Relaxed point defects in Mg2GeO4 (Fd-3m)

Each is one defect in a periodic cell, named by the atoms that it adds and removes. Nearby atoms may have rearranged, and its site needn't be the most stable one. Unless it was free, the lattice is the bulk crystal's, which may come from another functional.

One Mg vacancy (Ge26Mg51O104, charge -2), relaxed in r2SCAN:
181
Lattice="12.3713 0 -4.1238 4.1238 -12.3713 0 0 4.1238 -12.3713" pbc="T T T"
Ge 13.366 -7.208 -15.458
O 12.332 -8.241 -14.393
O 10.298 -6.182 -14.436
O 14.39 -6.164 -14.412
O 12.364 -4.108 -14.43
Mg 14.433 -4.131 -14.444
O 10.309 -2.057 -14.42
Mg 12.371 -2.063 -14.423
O 8.255 0.001 -14.434
Mg 10.322 0.006 -14.431
O 12.377 -0.038 -14.389
O 10.288 2.04 -14.39
Mg 8.255 2.072 -14.433
Ge 11.331 -5.15 -13.396
Ge 7.224 -1.041 -13.403
Ge 11.332 3.087 -13.367
O 6.318 -8.254 -12.377
O 10.298 -8.258 -12.369
Mg 12.352 -8.247 -12.359
Mg 6.09 -6.282 -12.433
O 8.235 -6.175 -12.385
O 12.363 -6.184 -12.355
Mg 14.431 -6.198 -12.378
O 4.118 -6.054 -12.378
O 6.199 -4.138 -12.388
Mg 8.229 -4.143 -12.367
O 10.295 -4.116 -12.357
O 14.434 -4.131 -12.373
O 4.127 -2.074 -12.382
O 8.253 -2.077 -12.36
Mg 10.306 -2.066 -12.359
O 12.361 -2.066 -12.362
O 2.102 -0.039 -12.365
Mg 4.136 -0.019 -12.371
O 6.19 -0.01 -12.361
O 10.307 -0.017 -12.363
Mg 12.371 -0.012 -12.352
O 4.162 2.017 -12.377
Mg 6.187 2.052 -12.371
O 8.232 2.059 -12.364
O 14.389 -8.253 -12.333
O 12.365 2.022 -12.333
Ge 9.244 -7.222 -11.342
Ge 5.153 -3.127 -11.346
Ge 13.403 -3.1 -11.33
Ge 1.037 0.995 -11.332
Ge 9.273 1.025 -11.331
Mg 6.089 -8.31 -10.405
Mg 4.063 -6.28 -10.406
O 8.233 -8.265 -10.296
O 12.362 -8.237 -10.305
Mg 14.423 -8.247 -10.309
O 6.159 -6.212 -10.336
O 10.297 -6.183 -10.306
Mg 12.359 -6.182 -10.306
O 14.42 -6.185 -10.314
O 4.11 -4.136 -10.299
O 8.246 -4.126 -10.311
Mg 10.3 -4.124 -10.3
O 12.36 -4.13 -10.295
O 2.059 -2.073 -10.306
O 6.189 -2.074 -10.307
Mg 8.248 -2.072 -10.3
O 10.307 -2.065 -10.297
O 4.141 -0.009 -10.307
Mg 6.189 -0.012 -10.306
O 8.24 -0.014 -10.295
O 12.382 -0.003 -10.298
O 2.083 2.019 -10.288
O 6.181 2.048 -10.309
Mg 4.117 2.059 -10.321
O 10.306 2.065 -10.298
O 4.117 -8.252 -10.177
Ge 11.33 -9.279 -9.272
Ge 7.19 -5.181 -9.305
Ge 3.099 -1.04 -9.274
Ge 11.346 -1.03 -9.245
O 6.196 -8.261 -8.26
Mg 8.228 -8.243 -8.266
O 14.43 -8.241 -8.263
O 4.107 -6.173 -8.262
O 12.357 -6.172 -8.255
Mg 4.128 -4.142 -8.267
O 6.201 -0.012 -8.253
Mg 2.051 2.062 -8.255
O 4.123 2.062 -8.255
O 12.373 -10.31 -8.24
Mg 14.444 -10.31 -8.24
O 10.294 -8.236 -8.242
O 8.245 -6.187 -8.249
Mg 10.299 -6.177 -8.248
O 6.185 -4.125 -8.25
O 10.311 -4.122 -8.245
Mg 12.367 -4.106 -8.228
O 4.138 -2.076 -8.24
Mg 6.196 -2.071 -8.248
O 8.25 -2.061 -8.246
O 12.389 -2.075 -8.234
O 2.065 -0.007 -8.232
Mg 8.267 -0.004 -8.229
O 10.299 0.014 -8.235
Ge 5.149 -7.218 -7.251
Ge 13.396 -7.208 -7.222
Ge 9.305 -3.066 -7.19
Ge 5.165 1.031 -7.224
O 12.378 0.005 -6.318
O 6.189 -10.312 -6.197
O 10.314 -10.296 -6.186
Mg 12.378 -10.307 -6.174
O 14.412 -10.267 -6.207
O 4.113 -8.245 -6.197
O 8.256 -8.233 -6.2
Mg 10.306 -8.235 -6.19
O 12.354 -8.239 -6.188
O 6.188 -6.183 -6.198
Mg 8.247 -6.176 -6.195
O 10.306 -6.174 -6.188
O 14.436 -6.175 -6.189
O 4.135 -4.118 -6.201
Mg 6.195 -4.124 -6.196
O 8.249 -4.122 -6.185
O 12.385 -4.111 -6.196
O 2.076 -2.063 -6.181
Mg 4.136 -2.066 -6.189
O 6.198 -2.065 -6.189
O 10.336 -2.035 -6.159
Mg 2.072 -0.001 -6.186
O 4.134 -0.011 -6.19
O 8.262 0.017 -6.199
Mg 0 2.062 -6.186
Mg 12.433 -1.967 -6.09
Mg 10.406 0.062 -6.09
Ge 7.222 -9.273 -5.164
Ge 15.458 -9.243 -5.163
Ge 3.093 -5.148 -5.165
Ge 7.251 -1.026 -5.153
Ge 11.342 -5.121 -5.149
O 4.131 -10.27 -4.162
O 2.106 0.006 -4.162
O 8.263 -10.306 -4.131
Mg 10.309 -10.3 -4.124
O 12.333 -10.265 -4.118
Mg 4.125 -8.236 -4.143
O 6.188 -8.231 -4.132
O 10.305 -8.238 -4.134
Mg 12.359 -8.228 -4.125
O 14.393 -8.209 -4.13
O 4.134 -6.182 -4.134
Mg 6.19 -6.182 -4.136
O 8.242 -6.171 -4.135
O 12.369 -6.174 -4.114
O 2.062 -4.117 -4.123
O 6.2 -4.132 -4.138
Mg 8.266 -4.104 -4.128
O 10.296 -4.11 -4.107
O 12.377 -2.194 -4.117
O 4.132 -2.064 -4.141
O 8.26 -2.073 -4.11
Mg 2.065 -2.05 -4.118
Mg 10.405 -1.966 -4.062
Mg 4.143 -0.001 -4.136
O 6.197 0.01 -4.127
O 10.177 0.006 -4.119
Ge 5.163 -11.334 -3.129
Ge 9.271 -7.207 -3.092
Ge 5.164 -3.098 -3.099
O 6.207 -10.288 -2.105
Mg 8.24 -10.32 -2.062
Mg 6.173 -8.254 -2.065
O 4.118 -8.21 -2.106
O 8.24 -8.249 -2.062
Mg 4.124 -6.185 -2.072
O 6.186 -6.191 -2.076
Mg 2.062 -4.116 -2.052
O 4.131 -4.14 -2.065
O 2.105 -2.084 -2.083
O 6.197 -2.066 -2.059
O 4.163 -0.007 -2.102
Mg 6.186 0 -2.062
Ge 3.129 -1.04 -1.037
Mg 2.062 -6.186 0

Mg in place of one Ge atom (Ge25Mg53O104, charge -2), relaxed in r2SCAN:
182
Lattice="12.3713 0 -4.1238 4.1238 -12.3713 0 0 4.1238 -12.3713" pbc="T T T"
Ge 13.408 -7.216 -15.464
O 12.397 -4.118 -14.451
O 8.251 0.017 -14.457
O 12.369 -8.253 -14.426
Mg 10.31 -8.242 -14.424
O 10.317 -6.193 -14.446
O 14.443 -6.182 -14.431
Mg 14.448 -4.122 -14.435
O 10.323 -2.054 -14.435
Mg 12.376 -2.061 -14.43
Mg 10.306 -0.002 -14.434
O 12.365 -0.001 -14.427
O 10.292 2.045 -14.439
Mg 8.245 2.063 -14.436
Ge 11.361 -5.158 -13.415
Ge 7.212 -1.02 -13.421
Ge 11.327 3.08 -13.398
O 6.175 -8.278 -12.4
O 10.316 -8.255 -12.374
O 14.417 -8.253 -12.363
Mg 4.128 -8.243 -12.367
Mg 12.368 -8.247 -12.367
O 4.095 -6.197 -12.401
O 8.257 -6.194 -12.401
O 12.393 -6.196 -12.375
Mg 14.443 -6.187 -12.371
O 6.179 -4.114 -12.404
O 10.343 -4.113 -12.401
O 14.438 -4.126 -12.376
Mg 2.071 -2.062 -12.366
O 4.121 -2.055 -12.378
Mg 10.307 -2.068 -12.368
O 8.259 -2.032 -12.404
O 12.374 -2.049 -12.378
O 2.069 -0.002 -12.376
Mg 4.129 -0.004 -12.37
O 6.178 0.015 -12.379
O 10.317 -0.002 -12.383
Mg 12.369 0.003 -12.368
O 4.133 2.045 -12.376
O 12.366 2.049 -12.36
Mg 6.182 2.065 -12.371
O 8.242 2.063 -12.38
Mg 6.185 -6.189 -12.33
Mg 8.253 -4.122 -12.333
Ge 9.268 -7.206 -11.328
Ge 5.168 -3.104 -11.329
Ge 13.403 -3.094 -11.34
Ge 1.032 1.036 -11.339
Ge 9.278 1.026 -11.341
O 6.087 -6.286 -10.409
O 8.35 -4.024 -10.412
O 4.094 -8.276 -10.32
O 8.257 -8.281 -10.317
O 12.387 -8.255 -10.318
Mg 6.183 -8.207 -10.311
Mg 14.437 -8.247 -10.314
Mg 4.165 -6.187 -10.312
O 10.343 -6.195 -10.318
Mg 12.361 -6.188 -10.309
O 14.412 -6.197 -10.306
O 4.094 -4.115 -10.318
Mg 10.272 -4.121 -10.313
O 12.367 -4.127 -10.305
O 2.05 -2.055 -10.317
Mg 8.252 -2.103 -10.313
O 6.178 -2.029 -10.319
O 10.341 -2.032 -10.322
O 4.121 0.021 -10.32
Mg 6.186 -0.01 -10.312
O 8.246 -0.008 -10.308
O 12.39 0.02 -10.313
O 6.19 2.04 -10.321
O 2.064 2.071 -10.306
Mg 4.124 2.071 -10.31
O 10.318 2.064 -10.306
Ge 11.352 -9.297 -9.284
Mg 7.218 -5.154 -9.278
Ge 3.081 -1.011 -9.282
Ge 11.355 -1.018 -9.275
Mg 14.435 -10.313 -8.25
O 14.435 -8.256 -8.254
O 6.191 -0.005 -8.251
O 12.389 -10.333 -8.245
O 6.177 -8.278 -8.238
O 10.34 -8.28 -8.236
Mg 8.25 -8.21 -8.243
O 4.091 -6.193 -8.238
Mg 10.269 -6.19 -8.244
O 12.363 -6.185 -8.249
Mg 4.162 -4.119 -8.245
O 10.34 -4.117 -8.239
Mg 12.358 -4.125 -8.246
Mg 6.183 -2.1 -8.244
O 12.388 -2.059 -8.238
O 4.094 -2.029 -8.237
O 8.256 -2.032 -8.241
O 2.045 0.025 -8.242
Mg 8.25 -0.014 -8.248
O 10.315 0.014 -8.239
Mg 2.061 2.076 -8.246
O 4.12 2.066 -8.25
O 8.348 -6.288 -8.146
O 6.084 -4.022 -8.147
Ge 5.166 -7.204 -7.228
Ge 13.398 -7.217 -7.217
Ge 9.267 -3.105 -7.228
Ge 5.156 1.03 -7.218
Mg 4.13 -10.301 -6.186
O 6.178 -10.322 -6.179
O 10.318 -10.311 -6.172
Mg 12.37 -10.31 -6.189
O 14.417 -10.315 -6.204
O 4.117 -8.251 -6.179
O 8.259 -8.278 -6.153
O 12.37 -8.259 -6.179
Mg 10.303 -8.245 -6.188
O 6.176 -6.194 -6.152
Mg 8.25 -6.189 -6.224
O 10.34 -6.198 -6.155
O 14.435 -6.183 -6.177
O 4.092 -4.113 -6.156
Mg 6.181 -4.121 -6.226
O 8.255 -4.116 -6.156
O 12.386 -4.115 -6.181
Mg 4.127 -2.065 -6.192
O 10.313 -2.058 -6.182
Mg 12.366 -2.065 -6.188
O 2.061 -2.049 -6.177
O 6.174 -2.032 -6.156
Mg 2.065 0.004 -6.185
O 4.117 0.002 -6.172
O 8.257 0.016 -6.183
Mg 10.308 -0.005 -6.188
O 12.362 -0.009 -6.185
Ge 15.452 -9.275 -5.169
Ge 7.214 -9.292 -5.135
Ge 3.075 -5.16 -5.144
Ge 11.354 -5.152 -5.14
Ge 7.221 -1.017 -5.142
O 4.12 -10.303 -4.126
O 8.254 -10.327 -4.099
Mg 10.311 -10.307 -4.12
O 12.371 -10.304 -4.13
O 6.176 -8.251 -4.103
O 10.323 -8.255 -4.121
Mg 4.125 -8.243 -4.128
Mg 12.375 -8.245 -4.127
O 14.421 -8.236 -4.129
O 4.116 -6.193 -4.109
Mg 6.184 -6.186 -4.133
O 8.245 -6.182 -4.128
O 12.392 -6.189 -4.106
O 2.038 -4.122 -4.107
O 6.187 -4.126 -4.132
Mg 8.247 -4.123 -4.138
O 10.313 -4.115 -4.108
Mg 2.061 -2.066 -4.126
O 4.113 -2.055 -4.126
O 8.257 -2.057 -4.109
Mg 10.307 -2.064 -4.129
O 12.362 -2.062 -4.133
O 2.068 -0.007 -4.124
Mg 4.127 -0.003 -4.121
O 6.183 0.018 -4.103
O 10.31 -0.009 -4.133
Ge 5.156 -11.34 -3.087
Ge 9.278 -7.216 -3.092
Ge 5.154 -3.094 -3.098
O 6.189 -10.308 -2.053
O 8.246 -8.252 -2.057
O 4.119 -8.239 -2.079
Mg 6.185 -8.248 -2.052
Mg 4.125 -6.19 -2.059
O 6.174 -6.182 -2.083
Mg 2.059 -4.127 -2.06
O 4.115 -4.13 -2.06
O 2.057 -2.08 -2.079
O 6.189 -2.054 -2.06
O 4.135 -0.005 -2.075
Mg 8.25 -10.311 -2.048
Ge 3.097 -1.045 -1.044
